Relaxed structures: F-43m GaSb(110) on Fm-3m Li2Se(110)

1 cell of GaSb(110) on 1 of Li2Se(110), with [1-10] along [1-10]; the film is strained by −2.5% and −2.5% in the plane and +1.7% along its normal. The learned potential PET-MAD placed the film on the substrate, for up to three pairs of terminations. DFT then relaxed up to 6 Å on each side of the interface, with the rest of the substrate held and the rest of the film rigid, and the same atoms of each slab alone.

The interface (11 Ga, 18 Li, 11 Sb and 9 Se atoms), relaxed in r2SCAN+rVV10:
49
Lattice="4.2101 0 0 0 5.9539 0 0 0 56" pbc="T T F"
Se 0.004 5.953 7.384
Li 2.107 1.322 7.489
Li 2.109 4.629 7.482
Se 2.108 2.977 9.428
Li 4.21 1.465 9.467
Li 0 4.489 9.471
Se 0.001 0 11.581
Li 2.105 1.487 11.564
Li 2.109 4.47 11.564
Li 0 1.489 13.659
Se 2.105 2.977 13.659
Li 0 4.465 13.659
Se 0 0 15.764
Li 2.105 1.489 15.764
Li 2.105 4.465 15.764
Li 0 1.489 17.869
Se 2.105 2.977 17.869
Li 0 4.465 17.869
Li 2.105 1.482 19.958
Li 2.105 4.462 19.961
Se 0 5.951 19.976
Se 2.105 2.962 22.046
Li 0 1.508 22.063
Li 0 4.44 22.056
Li 2.105 4.564 24.001
Se 0 0.015 24.178
Li 2.105 1.519 24.256
Sb 2.106 3.244 26.383
Ga 0.001 4.794 26.501
Sb 0.001 0.448 28.594
Ga 2.106 1.975 28.657
Sb 2.106 3.43 30.829
Ga 0.001 4.958 30.799
Sb 0.001 0.443 33.008
Ga 2.107 1.972 33.008
Sb 2.106 3.42 35.204
Ga 0.002 4.949 35.205
Sb 0.001 0.443 37.401
Ga 2.107 1.972 37.401
Sb 2.106 3.42 39.597
Ga 0.002 4.949 39.597
Sb 0.001 0.443 41.794
Ga 2.107 1.972 41.794
Sb 2.107 3.397 44.013
Ga 0.003 4.933 43.965
Sb 4.209 0.454 46.135
Ga 2.107 2.008 46.293
Ga 4.206 4.481 47.877
Sb 2.101 3.19 48.683

The strained slab of F-43m GaSb(110) alone (11 Ga and 11 Sb atoms), relaxed in r2SCAN+rVV10:
22
Lattice="4.2101 0 0 0 5.9539 0 0 0 35.84" pbc="T T F"
Sb 2.107 3.153 6.623
Ga 0.002 4.452 7.425
Ga 2.108 1.979 9.023
Sb 0.003 0.425 9.176
Sb 2.109 3.367 11.297
Ga 0.004 4.904 11.359
Sb 0.004 0.415 13.527
Ga 2.109 1.944 13.527
Sb 2.109 3.392 15.723
Ga 0.004 4.921 15.724
Sb 0.004 0.415 17.92
Ga 2.109 1.944 17.92
Sb 2.109 3.392 20.116
Ga 0.004 4.921 20.116
Sb 0.004 0.415 22.313
Ga 2.109 1.944 22.313
Sb 2.11 3.369 24.532
Ga 0.005 4.905 24.484
Sb 0.002 0.426 26.653
Ga 2.109 1.98 26.812
Ga 4.208 4.453 28.396
Sb 2.103 3.162 29.202
